Relaxed structures: Fm-3m Ag(100) on P21/c Ca3WO6(001)

4 cells of Ag(100) on 1 of Ca3WO6(001), with [01-1] along [100]; the film is strained by +0.7% and −4.4% in the plane and +2.5% along its normal. The learned potential PET-MAD placed the film on the substrate, for up to three pairs of terminations. DFT then relaxed up to 6 Å on each side of the interface, with the rest of the substrate held and the rest of the film rigid, and the same atoms of each slab alone.

The interface (Ag24Ca15O30W5), relaxed in r2SCAN+rVV10:
74
Lattice="5.5181 0 0 0 5.8114 0 0 0 44.8" pbc="T T F"
O 0.948 4.418 6.679
O 1.636 1.131 7.209
Ca 2.792 3.073 7.249
W 0.288 5.799 7.648
O 4.601 1.487 7.842
O 4.194 4.713 7.954
Ca 3.065 0.414 9.309
O 0.895 5.412 9.319
Ca 5.452 3.156 9.368
O 2.243 2.666 9.553
O 3.798 4.499 10.848
O 4.402 1.844 10.929
W 2.839 2.919 11.363
Ca 0.091 5.791 11.437
O 1.284 3.922 11.785
O 1.936 1.302 11.947
O 3.485 3.217 13.175
Ca 0.178 2.558 13.324
Ca 2.752 5.464 13.42
O 4.964 0.311 13.569
O 0.994 4.208 14.797
O 1.647 1.016 14.96
W 0.073 0 15.364
Ca 2.833 2.906 15.364
O 4.019 4.796 15.768
O 4.671 1.604 15.93
O 0.702 5.5 17.159
Ca 2.913 0.348 17.307
Ca 5.487 3.253 17.404
O 2.18 2.595 17.552
O 3.729 4.51 18.781
O 4.381 1.89 18.943
Ca 0.049 0 19.347
W 2.808 2.906 19.347
O 1.235 3.922 19.752
O 1.887 1.302 19.914
O 3.43 3.22 21.142
Ca 0.117 2.554 21.265
Ca 2.702 5.464 21.373
O 4.912 0.3 21.519
O 0.892 4.168 22.783
O 1.592 1.009 22.918
W 0.004 0.015 23.332
Ca 2.77 2.94 23.351
O 3.938 4.82 23.738
O 4.595 1.613 23.868
Ca 2.753 0.462 25.117
Ca 0.062 3.277 25.111
O 0.633 5.493 25.084
O 2.11 2.561 25.497
Ag 1.423 2.225 27.68
Ag 4.165 2.222 27.795
Ag 1.334 5.132 27.773
Ag 4.102 5.125 27.825
Ag 0.005 0.794 29.828
Ag 2.74 0.778 29.833
Ag 0 3.663 29.827
Ag 2.739 3.671 29.849
Ag 1.367 2.226 31.94
Ag 4.126 2.225 31.922
Ag 1.366 5.134 31.928
Ag 4.13 5.135 31.908
Ag 2.745 0.774 34.018
Ag 5.505 0.774 34.018
Ag 2.745 3.68 34.018
Ag 5.505 3.68 34.018
Ag 1.359 2.225 36.115
Ag 4.118 2.225 36.115
Ag 1.359 5.131 36.115
Ag 4.118 5.131 36.115
Ag 2.738 0.774 38.178
Ag 5.497 0.774 38.178
Ag 2.738 3.68 38.178
Ag 5.497 3.68 38.178

The strained slab of Fm-3m Ag(100) alone (Ag24), relaxed in r2SCAN+rVV10:
24
Lattice="5.5181 0 0 0 5.8114 0 0 0 24" pbc="T T F"
Ag 1.34 2.238 6.792
Ag 4.099 2.238 6.792
Ag 1.34 5.144 6.792
Ag 4.099 5.144 6.792
Ag 2.72 0.784 8.856
Ag 5.479 0.784 8.856
Ag 2.72 3.69 8.856
Ag 5.479 3.69 8.856
Ag 1.342 2.236 10.952
Ag 4.101 2.236 10.952
Ag 1.342 5.142 10.952
Ag 4.101 5.142 10.952
Ag 2.724 0.784 13.047
Ag 5.483 0.784 13.047
Ag 2.724 3.689 13.047
Ag 5.483 3.689 13.047
Ag 1.338 2.235 15.144
Ag 4.097 2.235 15.144
Ag 1.338 5.14 15.144
Ag 4.097 5.14 15.144
Ag 2.717 0.783 17.208
Ag 5.476 0.783 17.208
Ag 2.717 3.689 17.208
Ag 5.476 3.689 17.208

The interface (Ag24Ca15O30W5), relaxed in r2SCAN+rVV10:
74
Lattice="5.5181 0 0 0 5.8114 0 0 0 44.8" pbc="T T F"
O 0.672 5.48 6.74
Ca 2.68 0.311 7.08
O 2.389 2.595 7.062
Ca 0.253 3.37 7.105
O 3.769 4.553 8.356
O 4.558 1.985 8.539
Ca 0.073 0.022 8.868
W 2.929 2.909 8.862
O 1.299 3.881 9.245
O 2.031 1.234 9.345
O 3.476 3.202 10.69
Ca 0.183 2.562 10.816
Ca 2.757 5.456 10.915
O 4.964 0.319 11.075
O 0.994 4.208 12.292
O 1.647 1.016 12.454
W 0.073 0 12.858
Ca 2.833 2.906 12.858
O 4.019 4.796 13.263
O 4.671 1.604 13.425
O 0.702 5.5 14.653
Ca 2.913 0.348 14.802
Ca 5.487 3.253 14.899
O 2.18 2.595 15.047
O 3.729 4.51 16.276
O 4.381 1.89 16.438
Ca 0.049 0 16.842
W 2.808 2.906 16.842
O 1.235 3.922 17.246
O 1.887 1.302 17.409
O 3.436 3.217 18.637
Ca 0.129 2.558 18.785
Ca 2.703 5.464 18.882
O 4.915 0.311 19.031
O 0.945 4.208 20.259
O 1.595 1.008 20.408
W 0.034 0.007 20.843
Ca 2.79 2.885 20.755
O 3.986 4.76 21.261
O 4.6 1.596 21.364
O 0.637 5.551 22.65
Ca 2.908 0.269 22.829
O 2.03 2.6 22.885
Ca 5.345 3.294 22.864
O 4.216 1.813 24.251
O 3.797 4.398 24.274
W 2.635 2.892 24.572
Ca 0.004 0.093 24.976
O 1.279 3.999 25.119
O 1.894 1.389 25.35
Ag 1.358 4.235 27.602
Ag 4.113 4.26 27.637
Ag 1.37 1.342 27.663
Ag 4.13 1.381 27.67
Ag 2.74 2.817 29.713
Ag 5.51 2.812 29.71
Ag 2.739 5.704 29.705
Ag 5.509 5.707 29.683
Ag 1.363 1.353 31.805
Ag 4.125 1.353 31.787
Ag 1.362 4.265 31.807
Ag 4.126 4.264 31.791
Ag 2.743 2.809 33.891
Ag 5.502 2.809 33.891
Ag 2.743 5.715 33.891
Ag 5.502 5.715 33.891
Ag 1.357 1.354 35.987
Ag 4.116 1.354 35.987
Ag 1.357 4.26 35.987
Ag 4.116 4.26 35.987
Ag 2.736 2.809 38.051
Ag 5.495 2.809 38.051
Ag 2.736 5.715 38.051
Ag 5.495 5.715 38.051
